Relaxed structures: Al0.5625Ga0.4375P0.1875Sb0.8125/InAs0.5625P0.0625Sb0.375 on Al0.5625Ga0.4375Sb(001)

Each layer is strained to the substrate's lattice, and an alloy is one quasirandom cell.

Bulk Al0.5625Ga0.4375P0.1875Sb0.8125, strained in its (001) plane (9 Al, 7 Ga, 3 P and 13 Sb atoms), relaxed in r2SCAN+rVV10:
32
Lattice="8.6833 0 0 0 8.6833 0 0 0 11.7558" pbc="T T T"
Al 0.001 4.524 0.598
Al 0.002 8.504 0.606
Al 4.334 8.483 0.647
Ga 4.335 4.527 0.66
Sb 2.146 4.422 2.164
Sb 6.533 4.42 2.159
Sb 2.143 8.601 2.171
Sb 6.535 8.604 2.165
Al 2.165 2.173 3.605
Al 6.52 2.174 3.601
Ga 2.028 6.508 3.784
Al 6.678 6.51 3.799
Sb 4.335 6.516 5.135
Sb 0.002 2.182 5.159
Sb 4.341 2.171 5.155
P 0.012 6.506 5.151
Ga 0.002 4.514 6.548
Al 0.001 8.5 6.53
Ga 4.341 4.378 6.649
Ga 4.339 8.651 6.658
Sb 2.152 4.403 8.12
Sb 6.534 4.421 8.116
Sb 2.152 8.625 8.125
Sb 6.533 8.604 8.121
Ga 2.144 2.175 9.529
Al 6.532 2.174 9.516
Ga 2.183 6.512 9.741
Al 6.503 6.511 9.782
Sb 0.004 2.171 11.044
Sb 4.33 2.18 11.036
P 0 6.515 10.997
P 4.34 6.504 11.019

Bulk InAs0.5625P0.0625Sb0.375, strained in its (001) plane (9 As, 16 In, 1 P and 6 Sb atoms), relaxed in r2SCAN+rVV10:
32
Lattice="8.6833 0 0 0 8.6833 0 0 0 12.6876" pbc="T T T"
In 8.582 4.347 0.747
In 4.458 4.341 0.911
In 8.672 8.677 0.854
In 4.336 -0.001 1.022
Sb 2.142 4.349 2.437
As 2.13 8.671 2.447
As 6.542 8.675 2.447
As 6.56 4.353 2.454
In 6.525 2.167 3.94
In 2.163 2.071 4.04
In 6.488 6.521 3.979
In 2.209 6.608 4.076
As 4.376 2.14 5.5
As 8.653 2.133 5.495
P 4.379 6.55 5.494
As 8.658 6.549 5.49
In 0 4.343 6.923
In 4.348 4.392 6.929
In 4.439 8.64 7.035
In 8.591 8.68 7.038
As 6.531 8.676 8.649
Sb 2.155 4.348 8.658
Sb 6.532 4.347 8.657
Sb 2.157 8.677 8.665
In 6.593 2.065 10.265
In 6.6 6.616 10.274
In 2.076 2.171 10.386
In 2.069 6.512 10.396
Sb 4.374 2.132 11.946
As 8.635 2.136 11.949
Sb 4.374 6.55 11.945
As 8.635 6.546 11.951

A superlattice of the two layers (15 Al, 15 As, 9 Ga, 24 In, 6 P and 27 Sb atoms), relaxed in r2SCAN:
96
Lattice="8.6833 0 0 0 8.6833 0 0 0 36.6636" pbc="T T T"
Al 8.663 0.001 0.624
Al 8.681 4.349 0.583
Ga 4.342 4.453 0.63
Al 4.362 8.593 0.61
Sb 2.151 4.374 2.139
Sb 6.532 4.375 2.144
Sb 2.161 8.651 2.139
Sb 6.522 8.65 2.177
Al 2.184 2.17 3.637
Al 6.504 2.178 3.645
Ga 2.028 6.514 3.718
Al 6.68 6.506 3.749
P 0.014 6.505 5.114
Sb 4.334 6.511 5.101
Sb 0.006 2.182 5.168
Sb 4.34 2.173 5.198
Ga 0.004 4.522 6.541
Al 0.003 8.49 6.522
Ga 4.341 4.395 6.657
Ga 4.341 8.631 6.66
Sb 2.149 4.408 8.122
Sb 6.539 4.426 8.122
Sb 2.15 8.614 8.129
Sb 6.537 8.595 8.126
Ga 2.145 2.175 9.532
Al 6.533 2.172 9.524
Ga 2.183 6.506 9.753
Al 6.507 6.508 9.8
P 0.003 6.509 11.017
P 4.34 6.499 11.035
Sb 0.007 2.172 11.058
Sb 4.328 2.18 11.051
Al 0.001 4.525 12.386
Al 0.012 8.498 12.378
Al 4.327 8.477 12.418
Ga 4.337 4.53 12.451
Sb 6.536 8.588 13.915
Sb 2.143 4.429 13.964
Sb 6.537 4.429 13.958
Sb 2.145 8.588 13.963
Al 6.517 2.147 15.35
Al 2.168 2.168 15.39
Ga 2.016 6.509 15.617
Al 6.678 6.535 15.604
Sb 4.359 2.145 16.895
Sb 8.668 2.159 16.909
Sb 4.349 6.528 16.954
P 8.673 6.536 16.968
In 8.609 4.471 18.514
In 4.435 4.329 18.62
In 8.68 8.57 18.587
In 4.335 0 18.692
Sb 2.156 4.361 20.199
As 6.544 4.37 20.17
As 2.148 8.652 20.169
As 6.529 8.658 20.156
In 6.535 2.164 21.651
In 6.465 6.523 21.723
In 2.151 2.059 21.766
In 2.232 6.615 21.835
As 4.378 2.139 23.222
As 8.648 2.129 23.234
As 8.655 6.551 23.223
P 4.383 6.554 23.269
In 8.682 4.344 24.668
In 4.349 4.382 24.683
In 4.439 8.655 24.792
In 8.595 8.677 24.787
Sb 2.151 4.347 26.416
Sb 6.534 4.344 26.416
Sb 2.157 8.681 26.43
As 6.536 8.678 26.404
In 6.59 2.061 28.03
In 6.594 6.62 28.036
In 2.07 2.175 28.16
In 2.066 6.511 28.166
Sb 4.375 2.129 29.72
As 8.627 2.134 29.723
Sb 4.374 6.556 29.725
As 8.627 6.553 29.727
In 8.57 4.346 31.209
In 8.669 8.682 31.334
In 4.479 4.341 31.372
In 4.332 0.003 31.502
As 2.127 0.002 32.94
As 6.537 0.004 32.942
Sb 2.146 4.336 32.872
As 6.563 4.341 32.944
In 2.173 2.102 34.53
In 6.511 2.168 34.471
In 6.493 6.518 34.459
In 2.197 6.58 34.519
As 4.356 2.164 36.05
As 8.67 2.16 36.017
P 4.358 6.529 35.967
As 8.67 6.529 36
